Relaxed structures: Fm-3m RbCl(100) on Cmc21 Ag2GeS3(110)

2 cells of RbCl(100) on 1 of Ag2GeS3(110), with [010] along [001]; the film is strained by +4.1% and −1.9% in the plane and +0.0% along its normal. The learned potential PET-MAD placed the film on the substrate, for up to three pairs of terminations. DFT then relaxed up to 6 Å on each side of the interface, with the rest of the substrate held and the rest of the film rigid, and the same atoms of each slab alone.

The interface (16 Ag, 12 Cl, 8 Ge, 12 Rb and 24 S atoms), relaxed in r2SCAN+rVV10:
72
Lattice="6.4303 0 0 0 6.8199 0 0 0 56" pbc="T T F"
S 1.047 5.343 6.981
S 3.907 2.997 7.101
Ge 2.972 4.814 7.71
Ag 6.252 3.343 7.912
S 3.999 6.16 9.047
Ag 3.219 1.787 9.233
Ag 0.101 5.963 9.29
S 0.703 1.652 9.53
Ag 3.211 4.986 11.137
Ge 0.177 2.712 11.357
S 4.262 2.639 11.459
S 0.716 4.818 11.45
S 1.06 1.642 13.175
S 3.93 6.287 13.216
Ge 3.397 1.574 13.289
Ag 6.422 6.16 13.515
S 3.93 2.637 15.109
Ag 3.207 5.096 15.296
Ag 6.422 2.433 15.363
S 0.715 4.892 15.55
Ag 3.207 1.369 17.144
S 0.715 1.242 17.444
Ge 0.181 5.955 17.37
S 4.275 5.887 17.484
S 3.93 2.7 19.221
S 1.06 4.874 19.18
Ge 3.397 4.806 19.294
Ag 6.422 2.572 19.52
S 3.93 5.869 21.114
Ag 3.207 1.508 21.301
Ag 6.422 5.666 21.368
S 0.715 1.305 21.556
Ag 3.207 4.602 23.149
Ge 0.181 2.368 23.375
S 0.715 4.475 23.449
S 4.275 2.3 23.489
S 1.049 1.192 25.145
S 4.091 5.987 25.149
Ge 3.394 1.232 25.294
Ag 0.135 5.451 25.763
Ag 6.333 2.239 27.142
S 3.834 2.338 27.116
Ag 3.183 4.865 27.128
S 0.826 4.485 27.97
Ag 2.933 0.63 28.714
S 0.555 1.046 29.339
Ge 6.201 5.863 29.302
S 4.108 5.416 29.485
Cl 0.291 5.303 31.837
Rb 0.158 2.02 32.368
Rb 3.432 5.404 32.562
Cl 3.382 1.977 32.708
Cl 0.161 2.012 35.776
Rb 3.376 2.012 35.832
Rb 0.177 5.423 35.762
Cl 3.392 5.421 35.837
Rb 0.165 2.016 39.069
Cl 3.38 2.016 39.069
Cl 0.165 5.426 39.069
Rb 3.38 5.426 39.069
Cl 0.165 2.016 42.347
Rb 3.38 2.016 42.347
Rb 0.165 5.426 42.347
Cl 3.38 5.426 42.347
Rb 0.173 2.025 45.628
Cl 3.386 2.02 45.639
Cl 0.171 5.43 45.639
Rb 3.388 5.435 45.628
Cl 0.165 2.02 48.886
Rb 3.38 2.021 48.88
Rb 0.165 5.431 48.88
Cl 3.38 5.43 48.886

The strained slab of Fm-3m RbCl(100) alone (12 Cl and 12 Rb atoms), relaxed in r2SCAN+rVV10:
24
Lattice="6.4303 0 0 0 6.8199 0 0 0 30.24" pbc="T T F"
Cl 3.351 2.044 6.944
Cl 0.134 5.45 6.948
Rb 0.134 2.035 6.957
Rb 3.347 5.455 6.95
Cl 0.13 2.044 10.189
Rb 3.356 2.055 10.198
Rb 0.136 5.458 10.196
Cl 3.352 5.458 10.192
Rb 0.141 2.034 13.48
Cl 3.356 2.034 13.48
Cl 0.141 5.444 13.48
Rb 3.356 5.444 13.48
Cl 0.141 2.034 16.758
Rb 3.356 2.034 16.758
Rb 0.141 5.444 16.758
Cl 3.356 5.444 16.758
Rb 0.149 2.043 20.038
Cl 3.362 2.038 20.049
Cl 0.146 5.448 20.049
Rb 3.364 5.453 20.038
Cl 0.141 2.038 23.296
Rb 3.356 2.038 23.29
Rb 0.141 5.448 23.29
Cl 3.356 5.448 23.296
